Relaxed structures: Pm-3m SrHg(110) on I41md NbP(101)

5 cells of SrHg(110) on 6 of NbP(101), with [1-1-2] along [010]; the film is strained by +4.2% and +3.4% in the plane and −2.2% along its normal. The learned potential PET-MAD placed the film on the substrate, for up to three pairs of terminations. DFT then relaxed up to 6 Å on each side of the interface, with the rest of the substrate held and the rest of the film rigid, and the same atoms of each slab alone.

The interface (25 Hg, 48 Nb, 48 P and 25 Sr atoms), relaxed in r2SCAN+rVV10:
146
Lattice="-10.0029 0 0 -3.3343 -11.8763 0 0 0 38.4" pbc="T T F"
Nb -10.003 -6.092 7.008
Nb -6.669 -6.092 7.008
Nb -3.335 -6.092 7.008
Nb -8.336 -0.154 7.008
Nb -5.002 -0.154 7.008
Nb -1.667 -0.154 7.008
Nb -10 -9.603 7.697
Nb -6.666 -9.603 7.697
Nb -3.331 -9.603 7.697
Nb -8.333 -3.665 7.697
Nb -4.998 -3.665 7.697
Nb -1.664 -3.665 7.697
P -11.669 -7.694 7.963
P -8.335 -7.694 7.963
P -5 -7.694 7.963
P -10.002 -1.756 7.963
P -6.667 -1.756 7.963
P -3.333 -1.756 7.963
P -11.669 -10.839 9.055
P -8.335 -10.839 9.055
P -5.001 -10.839 9.055
P -10.002 -4.901 9.055
P -6.668 -4.901 9.055
P -3.333 -4.901 9.055
Nb -10.002 -7.252 9.958
Nb -6.667 -7.252 9.958
Nb -3.333 -7.252 9.958
Nb -8.335 -1.314 9.958
Nb -5 -1.314 9.958
Nb -1.666 -1.314 9.958
Nb -10.001 -10.429 10.856
Nb -6.667 -10.429 10.856
Nb -3.332 -10.429 10.856
Nb -8.334 -4.49 10.856
Nb -5 -4.49 10.856
Nb -1.665 -4.49 10.856
P -11.67 -8.581 11.332
P -8.336 -8.581 11.332
P -5.002 -8.581 11.332
P -10.003 -2.643 11.332
P -6.669 -2.643 11.332
P -3.335 -2.643 11.332
P -11.67 -11.846 12.143
P -8.336 -11.846 12.143
P -5.002 -11.846 12.143
P -10.003 -5.908 12.143
P -6.669 -5.908 12.143
P -3.334 -5.908 12.143
Nb -10.003 -8.206 13.207
Nb -6.669 -8.206 13.207
Nb -3.334 -8.206 13.207
Nb -8.336 -2.268 13.207
Nb -5.002 -2.268 13.207
Nb -1.667 -2.268 13.207
Nb -9.986 -11.405 14.01
Nb -6.662 -11.405 14.016
Nb -3.326 -11.418 14.017
Nb -8.35 -5.472 14.018
Nb -5.005 -5.469 14.015
Nb -1.68 -5.462 14.016
P -11.671 -9.58 14.532
P -8.318 -9.57 14.55
P -3.333 -3.626 14.545
P -4.999 -9.576 14.556
P -10.007 -3.634 14.575
P -6.683 -3.639 14.552
P -10.056 -6.845 15.314
P -6.672 -6.84 15.327
P -3.35 -6.848 15.339
P -8.286 -0.914 15.326
P -4.983 -0.895 15.333
P -1.667 -0.915 15.322
Nb -9.996 -9.117 16.393
Nb -3.32 -9.127 16.432
Nb -5.012 -3.177 16.395
Nb -6.653 -9.101 16.473
Nb -8.352 -3.165 16.481
Nb -1.666 -3.171 16.48
Nb -8.407 -6.319 17.113
Nb -9.968 -0.406 17.118
Nb -11.697 -6.417 17.223
Nb -5.037 -6.381 17.217
Nb -6.611 -0.438 17.219
Nb -3.298 -0.419 17.189
P -3.365 -4.595 17.615
P -11.617 -10.486 17.707
P -8.319 -10.466 17.752
P -4.957 -10.501 17.81
P -6.685 -4.537 17.787
P -10.046 -4.558 17.893
P -10.011 -7.83 18.486
P -3.406 -7.788 18.54
P -6.882 -7.603 18.493
P -4.849 -1.867 18.477
P -8.331 -1.733 18.539
P -1.528 -1.721 18.549
Sr -12.794 -11.299 20.287
Hg -9.369 -10.052 20.301
Hg -5.715 -5.041 20.337
Sr -2.498 -3.906 20.263
Sr -5.523 -8.975 20.401
Sr -8.822 -6.255 20.518
Hg -2.949 -0.519 20.547
Hg -12.033 -7.247 20.646
Hg -9.3 -3.015 20.709
Sr -6.285 -1.583 20.818
Sr -7.594 -11.088 23.23
Sr -10.82 -8.824 23.188
Hg -7.482 -7.634 23.246
Sr -4.191 -6.361 23.159
Hg -10.918 -5.215 23.173
Hg -4.217 -2.841 23.232
Sr -0.988 -1.647 23.243
Hg -4.142 -9.976 23.261
Hg -7.779 -0.399 23.344
Sr -7.538 -4.079 23.353
Sr -12.56 -11.144 25.931
Hg -9.226 -9.957 25.931
Sr -5.892 -8.769 25.931
Hg -2.557 -7.582 25.931
Sr -9.226 -6.394 25.931
Hg -5.892 -5.206 25.931
Sr -2.557 -4.019 25.931
Hg -9.226 -2.831 25.931
Sr -5.892 -1.643 25.931
Hg -2.557 -0.456 25.931
Sr -7.555 -11.146 28.624
Sr -10.889 -8.771 28.624
Sr -4.221 -6.396 28.624
Sr -7.555 -4.02 28.624
Sr -0.887 -1.645 28.624
Hg -4.229 -9.961 28.702
Hg -7.563 -7.586 28.702
Hg -10.898 -5.211 28.702
Hg -4.229 -2.835 28.702
Hg -7.563 -0.46 28.702
Hg -9.229 -9.96 31.256
Hg -2.56 -7.585 31.256
Hg -5.894 -5.209 31.256
Hg -9.229 -2.834 31.256
Hg -2.56 -0.459 31.256
Sr -12.56 -11.145 31.384
Sr -5.891 -8.769 31.384
Sr -9.226 -6.394 31.384
Sr -2.557 -4.019 31.384
Sr -5.891 -1.644 31.384

The strained slab of Pm-3m SrHg(110) alone (25 Hg and 25 Sr atoms), relaxed in r2SCAN+rVV10:
50
Lattice="-10.0029 0 0 -3.3343 -11.8763 0 0 0 24" pbc="T T F"
Sr -12.559 -11.144 6.548
Sr -5.891 -8.768 6.548
Sr -9.225 -6.393 6.548
Sr -2.556 -4.018 6.548
Sr -5.891 -1.643 6.548
Hg -9.227 -9.957 6.677
Hg -2.558 -7.582 6.677
Hg -5.892 -5.206 6.677
Hg -9.227 -2.831 6.677
Hg -2.558 -0.456 6.677
Hg -4.226 -9.958 9.232
Hg -7.56 -7.582 9.232
Hg -10.895 -5.207 9.232
Hg -4.226 -2.832 9.232
Hg -7.561 -0.457 9.232
Sr -7.557 -11.147 9.306
Sr -10.891 -8.772 9.306
Sr -4.223 -6.397 9.306
Sr -7.557 -4.021 9.306
Sr -0.888 -1.646 9.306
Sr -12.562 -11.145 11.999
Hg -9.228 -9.957 11.999
Sr -5.893 -8.77 11.999
Hg -2.559 -7.582 11.999
Sr -9.228 -6.394 11.999
Hg -5.893 -5.207 11.999
Sr -2.559 -4.019 11.999
Hg -9.228 -2.832 11.999
Sr -5.893 -1.644 11.999
Hg -2.559 -0.456 11.999
Sr -7.557 -11.147 14.692
Sr -10.891 -8.771 14.692
Sr -4.223 -6.396 14.692
Sr -7.557 -4.021 14.692
Sr -0.888 -1.646 14.692
Hg -4.231 -9.962 14.77
Hg -7.565 -7.587 14.77
Hg -10.899 -5.211 14.77
Hg -4.231 -2.836 14.77
Hg -7.565 -0.461 14.77
Hg -9.23 -9.96 17.324
Hg -2.562 -7.585 17.324
Hg -5.896 -5.21 17.324
Hg -9.23 -2.835 17.324
Hg -2.562 -0.459 17.324
Sr -12.562 -11.145 17.452
Sr -5.893 -8.77 17.452
Sr -9.227 -6.395 17.452
Sr -2.559 -4.019 17.452
Sr -5.893 -1.644 17.452

The interface (25 Hg, 48 Nb, 48 P and 25 Sr atoms), relaxed in r2SCAN+rVV10:
146
Lattice="-10.0029 0 0 -3.3343 -11.8763 0 0 0 38.4" pbc="T T F"
P -11.682 -10.108 6.685
P -8.348 -10.108 6.685
P -5.013 -10.108 6.685
P -10.015 -4.17 6.685
P -6.68 -4.17 6.685
P -3.346 -4.17 6.685
Nb -10 -6.245 7.889
Nb -6.665 -6.245 7.889
Nb -3.331 -6.245 7.889
Nb -8.333 -0.307 7.889
Nb -4.998 -0.307 7.889
Nb -1.664 -0.307 7.889
Nb -10.003 -9.576 8.534
Nb -6.669 -9.576 8.534
Nb -3.334 -9.576 8.534
Nb -8.336 -3.638 8.534
Nb -5.002 -3.638 8.534
Nb -1.667 -3.638 8.534
P -11.669 -7.706 9.037
P -8.334 -7.706 9.037
P -5 -7.706 9.037
P -10.002 -1.768 9.037
P -6.667 -1.768 9.037
P -3.333 -1.768 9.037
P -11.671 -10.895 9.921
P -8.337 -10.895 9.921
P -5.003 -10.895 9.921
P -10.004 -4.957 9.921
P -6.67 -4.957 9.921
P -3.335 -4.957 9.921
Nb -10.002 -7.276 10.951
Nb -6.667 -7.276 10.951
Nb -3.333 -7.276 10.951
Nb -8.335 -1.338 10.951
Nb -5 -1.338 10.951
Nb -1.666 -1.338 10.951
Nb -10.001 -10.465 11.763
Nb -6.667 -10.465 11.763
Nb -3.332 -10.465 11.763
Nb -8.334 -4.527 11.763
Nb -5 -4.527 11.763
Nb -1.665 -4.527 11.763
P -11.67 -8.643 12.287
P -8.336 -8.643 12.287
P -5.002 -8.643 12.287
P -10.003 -2.705 12.287
P -6.669 -2.705 12.287
P -3.334 -2.705 12.287
P -11.67 -11.846 13.088
P -8.336 -11.846 13.088
P -5.002 -11.846 13.088
P -10.003 -5.908 13.088
P -6.669 -5.908 13.088
P -3.334 -5.908 13.088
Nb -10.007 -8.205 14.159
Nb -6.669 -8.201 14.154
Nb -3.334 -8.201 14.163
Nb -8.334 -2.266 14.15
Nb -4.992 -2.262 14.159
Nb -1.67 -2.266 14.157
Nb -8.333 -5.468 14.95
Nb -9.998 -11.418 14.963
Nb -6.671 -11.414 14.954
Nb -3.342 -11.413 14.959
Nb -4.998 -5.468 14.954
Nb -1.667 -5.484 14.964
P -11.677 -9.582 15.5
P -8.347 -9.577 15.482
P -4.994 -9.573 15.488
P -10.012 -3.641 15.481
P -6.652 -3.635 15.481
P -3.325 -3.642 15.502
P -9.974 -6.86 16.298
P -3.364 -6.852 16.321
P -6.684 -6.83 16.291
P -8.337 -0.919 16.282
P -4.979 -0.913 16.319
P -1.687 -0.913 16.302
Nb -10.018 -9.142 17.349
Nb -6.676 -9.113 17.291
Nb -8.323 -3.191 17.297
Nb -4.995 -3.203 17.343
Nb -3.331 -9.134 17.369
Nb -1.649 -3.195 17.357
Nb -11.644 -6.372 18.017
Nb -10.004 -0.375 18.007
Nb -6.686 -0.393 18.029
Nb -8.318 -6.335 18.072
Nb -5.068 -6.306 18.061
Nb -3.315 -0.41 18.124
P -8.336 -10.485 18.623
P -11.678 -10.533 18.739
P -5.061 -10.419 18.671
P -3.284 -4.608 18.652
P -9.957 -4.518 18.684
P -6.689 -4.464 18.751
Hg -10.863 -8.299 20.233
Hg -1.62 -1.813 20.235
Hg -3.839 -7.48 20.398
Sr -8.21 -2.112 20.61
Sr -7.148 -8.702 20.668
Hg -4.899 -0.613 20.662
Sr -4.728 -3.661 20.988
Hg -7.963 -5.353 21.127
Sr -11.332 -5.311 21.137
Sr -3.615 -10.633 21.162
Hg -9.339 -7.326 23.295
Sr -9.469 -10.806 23.371
Sr -2.723 -1.22 23.432
Hg -5.972 -9.597 23.625
Sr -2.635 -8.144 23.637
Sr -6.027 -6.125 23.616
Hg -6.217 -2.33 23.594
Hg -9.369 -0.347 23.747
Hg -2.843 -4.678 23.783
Sr -9.383 -3.665 23.793
Sr -4.388 -10.729 26.304
Hg -11.056 -9.541 26.304
Sr -7.722 -8.354 26.304
Hg -4.388 -7.166 26.304
Sr -11.056 -5.979 26.304
Hg -7.722 -4.791 26.304
Sr -4.388 -3.603 26.304
Hg -1.053 -2.416 26.304
Sr -7.722 -1.228 26.304
Hg -4.388 -0.041 26.304
Sr -9.385 -10.731 28.998
Sr -2.717 -8.356 28.998
Sr -6.051 -5.98 28.998
Sr -9.385 -3.605 28.998
Sr -2.717 -1.23 28.998
Hg -6.059 -9.546 29.075
Hg -9.394 -7.171 29.075
Hg -2.725 -4.795 29.075
Hg -6.059 -2.42 29.075
Hg -9.394 -0.045 29.075
Hg -11.059 -9.545 31.629
Hg -4.39 -7.169 31.629
Hg -7.724 -4.794 31.629
Hg -1.056 -2.419 31.629
Hg -4.39 -0.043 31.629
Sr -4.387 -10.729 31.758
Sr -7.722 -8.354 31.758
Sr -11.056 -5.979 31.758
Sr -4.387 -3.603 31.758
Sr -7.722 -1.228 31.758
